Relaxed surfaces of MgMnAu4Zn2 (R-3m)

Miller indices refer to the conventional cell with roughly a = 4.5 Å, c = 22.1 Å. A slab's termination, or an adsorbate's site, needn't be the most stable one. Unless it was free, the lattice is the bulk crystal's, which may come from another functional.

A (11-20) slab with H added as an adsorbate (32 Au, 1 H, 8 Mg, 8 Mn and 16 Zn atoms, net moment 0.3 μB), relaxed in RPBE with the first 32 atoms held:
65
Lattice="7.9748 0 0 -2.6583 15.0311 0 0 0 21.2264" pbc="T T F"
Au 5.26 0.944 5.824
Au 5.373 6.571 5.824
Au -0.056 8.46 5.824
Au 0.056 14.087 5.824
Mg 0 0 5.861
Au -0.018 2.845 5.885
Au 2.676 4.67 5.885
Mg 2.658 7.516 5.861
Au 2.64 10.361 5.885
Au 5.335 12.186 5.885
Zn 2.646 1.89 5.966
Mn 5.317 3.758 6.004
Zn 0.012 5.626 5.966
Zn 5.304 9.406 5.966
Mn 0 11.273 6.004
Zn 2.67 13.141 5.966
Mg 3.987 0 8.123
Zn 6.601 1.85 8.119
Mn 1.329 3.758 8.111
Zn 4.032 5.665 8.119
Mg -1.329 7.516 8.123
Zn 1.284 9.366 8.119
Mn 3.987 11.273 8.111
Zn -1.284 13.181 8.119
Au 1.287 0.951 8.281
Au 3.985 2.858 8.331
Au 6.648 4.658 8.331
Au 1.372 6.565 8.281
Au 3.945 8.466 8.281
Au -1.331 10.373 8.331
Au 1.331 12.173 8.331
Au 4.03 14.08 8.281
Au 5.283 0.923 10.409
Au -0.003 2.863 10.428
Au 2.645 4.629 10.424
Au 0.003 8.418 10.445
Au 2.662 10.357 10.387
Au 5.328 12.164 10.395
Au 0.058 14.036 10.443
Au 5.424 6.515 10.458
Zn 2.621 1.83 10.553
Mn 5.312 3.736 10.64
Mg 2.734 7.492 10.566
Zn 5.304 9.337 10.553
Mn 0.002 11.227 10.616
Zn 2.725 13.162 10.613
Mg -2.635 15.019 10.602
Zn 0.067 5.63 10.664
Zn 6.596 1.762 12.71
Zn 4.038 5.575 12.746
Zn 1.346 9.436 12.749
Mn 3.966 11.289 12.718
Zn -1.309 13.108 12.745
Au 3.871 2.775 12.829
Mn 1.276 3.896 12.787
Au -1.397 10.283 12.816
Au 1.31 12.157 12.834
Au 1.344 1.008 12.856
Au 1.573 6.728 12.889
Mg -1.252 7.408 12.854
Au 4.053 8.489 12.888
Au 4.108 14.073 12.922
Mg 1.361 14.978 12.856
Au 6.47 4.474 13.032
H -0.043 4.223 14.019

A (11-20) slab with H added as an adsorbate (32 Au, 1 H, 8 Mg, 8 Mn and 16 Zn atoms, net moment 0.1 μB), relaxed in RPBE with the first 32 atoms held:
65
Lattice="7.9748 0 0 -2.6583 15.0311 0 0 0 21.2264" pbc="T T F"
Au 5.26 0.944 5.824
Au 5.373 6.571 5.824
Au -0.056 8.46 5.824
Au 0.056 14.087 5.824
Mg 0 0 5.861
Au -0.018 2.845 5.885
Au 2.676 4.67 5.885
Mg 2.658 7.516 5.861
Au 2.64 10.361 5.885
Au 5.335 12.186 5.885
Zn 2.646 1.89 5.966
Mn 5.317 3.758 6.004
Zn 0.012 5.626 5.966
Zn 5.304 9.406 5.966
Mn 0 11.273 6.004
Zn 2.67 13.141 5.966
Mg 3.987 0 8.123
Zn 6.601 1.85 8.119
Mn 1.329 3.758 8.111
Zn 4.032 5.665 8.119
Mg -1.329 7.516 8.123
Zn 1.284 9.366 8.119
Mn 3.987 11.273 8.111
Zn -1.284 13.181 8.119
Au 1.287 0.951 8.281
Au 3.985 2.858 8.331
Au 6.648 4.658 8.331
Au 1.372 6.565 8.281
Au 3.945 8.466 8.281
Au -1.331 10.373 8.331
Au 1.331 12.173 8.331
Au 4.03 14.08 8.281
Au -0.013 2.843 10.382
Au 2.668 4.679 10.387
Au 5.328 6.608 10.433
Au -0.075 8.472 10.427
Au 2.657 10.357 10.413
Au 5.29 12.15 10.442
Au 0.018 14.114 10.43
Au 5.256 1.002 10.451
Zn 2.691 13.197 10.539
Zn 2.594 1.871 10.632
Mn 5.323 3.811 10.618
Zn 0.035 5.669 10.555
Zn 5.235 9.369 10.618
Mn 0.018 11.304 10.579
Mg 5.285 15.022 10.602
Mg 2.65 7.535 10.679
Zn 6.626 1.922 12.748
Mn 1.353 3.71 12.698
Zn 1.22 9.411 12.705
Au 4.031 2.921 12.843
Au 6.736 4.75 12.823
Zn 3.961 5.634 12.777
Au -1.261 10.456 12.79
Mn 4.007 11.111 12.773
Au 1.414 12.257 12.781
Zn -1.31 13.194 12.75
Mg 3.952 0.063 12.857
Au 1.188 0.908 12.913
Au 1.191 6.533 12.918
Mg 6.462 7.591 12.867
Au 3.962 13.984 12.868
Au 3.626 8.205 13.292
H 3.848 9.792 14.042

A (11-20) slab with H added as an adsorbate (32 Au, 1 H, 8 Mg, 8 Mn and 16 Zn atoms, net moment 0.2 μB), relaxed in RPBE with the first 32 atoms held:
65
Lattice="7.9748 0 0 -2.6583 15.0311 0 0 0 21.2264" pbc="T T F"
Au 5.26 0.944 5.824
Au 5.373 6.571 5.824
Au -0.056 8.46 5.824
Au 0.056 14.087 5.824
Mg 0 0 5.861
Au -0.018 2.845 5.885
Au 2.676 4.67 5.885
Mg 2.658 7.516 5.861
Au 2.64 10.361 5.885
Au 5.335 12.186 5.885
Zn 2.646 1.89 5.966
Mn 5.317 3.758 6.004
Zn 0.012 5.626 5.966
Zn 5.304 9.406 5.966
Mn 0 11.273 6.004
Zn 2.67 13.141 5.966
Mg 3.987 0 8.123
Zn 6.601 1.85 8.119
Mn 1.329 3.758 8.111
Zn 4.032 5.665 8.119
Mg -1.329 7.516 8.123
Zn 1.284 9.366 8.119
Mn 3.987 11.273 8.111
Zn -1.284 13.181 8.119
Au 1.287 0.951 8.281
Au 3.985 2.858 8.331
Au 6.648 4.658 8.331
Au 1.372 6.565 8.281
Au 3.945 8.466 8.281
Au -1.331 10.373 8.331
Au 1.331 12.173 8.331
Au 4.03 14.08 8.281
Au 2.68 4.672 10.345
Au 5.269 0.943 10.433
Au 0.006 2.917 10.423
Au -0.018 8.489 10.421
Au 2.638 10.346 10.395
Au 5.3 12.219 10.395
Au 0.028 14.084 10.437
Au 5.356 6.565 10.484
Zn 5.292 9.388 10.527
Mg -0.002 0.046 10.6
Zn 2.616 1.869 10.566
Mn 5.304 3.749 10.603
Zn 0.085 5.731 10.636
Mn -0.013 11.285 10.621
Zn 2.674 13.175 10.62
Mg 2.646 7.498 10.663
Zn 6.606 1.931 12.746
Mn 1.366 3.943 12.716
Zn 1.313 9.518 12.746
Mn 3.874 11.389 12.712
Au 3.935 2.847 12.83
Au 6.633 4.709 12.785
Zn 3.961 5.632 12.77
Au 4.057 8.579 12.847
Au -1.484 10.446 12.793
Zn -1.367 13.241 12.764
Mg 3.968 0.017 12.862
Au 1.301 1.094 12.869
Mg -1.251 7.561 12.855
Au 1.207 12.219 12.895
Au 4.034 14.18 12.893
Au 1.51 6.649 13.186
H 0.649 8.099 13.822

A (11-20) slab with CO added as an adsorbate (32 Au, 1 C, 8 Mg, 8 Mn, 1 O and 16 Zn atoms, net moment 1.1 μB), relaxed in RPBE with the first 32 atoms held:
66
Lattice="7.9748 0 0 -2.6583 15.0311 0 0 0 21.2264" pbc="T T F"
Au 5.26 0.944 5.824
Au 5.373 6.571 5.824
Au -0.056 8.46 5.824
Au 0.056 14.087 5.824
Mg 0 0 5.861
Au -0.018 2.845 5.885
Au 2.676 4.67 5.885
Mg 2.658 7.516 5.861
Au 2.64 10.361 5.885
Au 5.335 12.186 5.885
Zn 2.646 1.89 5.966
Mn 5.317 3.758 6.004
Zn 0.012 5.626 5.966
Zn 5.304 9.406 5.966
Mn 0 11.273 6.004
Zn 2.67 13.141 5.966
Mg 3.987 0 8.123
Zn 6.601 1.85 8.119
Mn 1.329 3.758 8.111
Zn 4.032 5.665 8.119
Mg -1.329 7.516 8.123
Zn 1.284 9.366 8.119
Mn 3.987 11.273 8.111
Zn -1.284 13.181 8.119
Au 1.287 0.951 8.281
Au 3.985 2.858 8.331
Au 6.648 4.658 8.331
Au 1.372 6.565 8.281
Au 3.945 8.466 8.281
Au -1.331 10.373 8.331
Au 1.331 12.173 8.331
Au 4.03 14.08 8.281
Au 5.266 0.945 10.432
Au 0.009 2.868 10.416
Au 2.651 4.647 10.416
Au 5.366 6.572 10.432
Au -0.044 8.47 10.426
Au 2.649 10.363 10.39
Au 5.326 12.183 10.391
Au 0.043 14.079 10.425
Mg 7.968 0.004 10.594
Zn 2.595 1.851 10.621
Mn 5.318 3.758 10.597
Zn 0.064 5.665 10.616
Mg 2.663 7.511 10.595
Zn 5.266 9.373 10.599
Mn 0.001 11.274 10.614
Zn 2.708 13.174 10.597
Zn 6.632 1.896 12.728
Mn 1.332 3.754 12.707
Zn 4.001 5.623 12.727
Mn 3.987 11.271 12.708
Au 4 2.834 12.81
Au 6.643 4.688 12.808
Mg -1.323 7.529 12.85
Zn 1.308 9.402 12.751
Au -1.351 10.372 12.832
Au 1.353 12.179 12.832
Zn -1.309 13.145 12.752
Mg 1.319 15.022 12.849
Au 1.245 0.896 12.897
Au 1.404 6.613 12.895
Au 3.938 8.462 12.898
Au 4.03 14.081 12.897
C 1.348 3.743 14.653
O 1.354 3.739 15.812

A (11-20) slab (32 Au, 8 Mg, 8 Mn and 16 Zn atoms), relaxed in RPBE with the first 32 atoms held:
64
Lattice="7.9748 0 0 -2.6583 15.0311 0 0 0 21.2264" pbc="T T F"
Au 5.26 0.944 5.824
Au 5.373 6.571 5.824
Au -0.056 8.46 5.824
Au 0.056 14.087 5.824
Mg 0 0 5.861
Au -0.018 2.845 5.885
Au 2.676 4.67 5.885
Mg 2.658 7.516 5.861
Au 2.64 10.361 5.885
Au 5.335 12.186 5.885
Zn 2.646 1.89 5.966
Mn 5.317 3.758 6.004
Zn 0.012 5.626 5.966
Zn 5.304 9.406 5.966
Mn 0 11.273 6.004
Zn 2.67 13.141 5.966
Mg 3.987 0 8.123
Zn 6.601 1.85 8.119
Mn 1.329 3.758 8.111
Zn 4.032 5.665 8.119
Mg -1.329 7.516 8.123
Zn 1.284 9.366 8.119
Mn 3.987 11.273 8.111
Zn -1.284 13.181 8.119
Au 1.287 0.951 8.281
Au 3.985 2.858 8.331
Au 6.648 4.658 8.331
Au 1.372 6.565 8.281
Au 3.945 8.466 8.281
Au -1.331 10.373 8.331
Au 1.331 12.173 8.331
Au 4.03 14.08 8.281
Au 5.268 0.951 10.438
Au -0.007 2.858 10.399
Au 2.666 4.656 10.399
Au 5.364 6.565 10.438
Au -0.038 8.471 10.434
Au 2.65 10.365 10.393
Au 5.325 12.181 10.394
Au 0.037 14.078 10.434
Mg 7.968 0.002 10.602
Zn 2.599 1.845 10.615
Mn 5.317 3.759 10.602
Zn 0.059 5.671 10.61
Mg 2.663 7.513 10.602
Zn 5.269 9.368 10.601
Mn 0.001 11.274 10.617
Zn 2.704 13.178 10.599
Zn 6.626 1.892 12.748
Mn 1.331 3.754 12.722
Zn 4.007 5.625 12.748
Mn 3.988 11.271 12.716
Au 3.976 2.838 12.827
Au 6.665 4.682 12.825
Zn 1.311 9.401 12.758
Au -1.352 10.368 12.836
Au 1.355 12.182 12.836
Zn -1.311 13.146 12.758
Au 1.252 0.921 12.918
Au 1.399 6.588 12.915
Mg -1.32 7.522 12.86
Au 3.94 8.462 12.906
Au 4.029 14.08 12.905
Mg 1.316 15.028 12.86
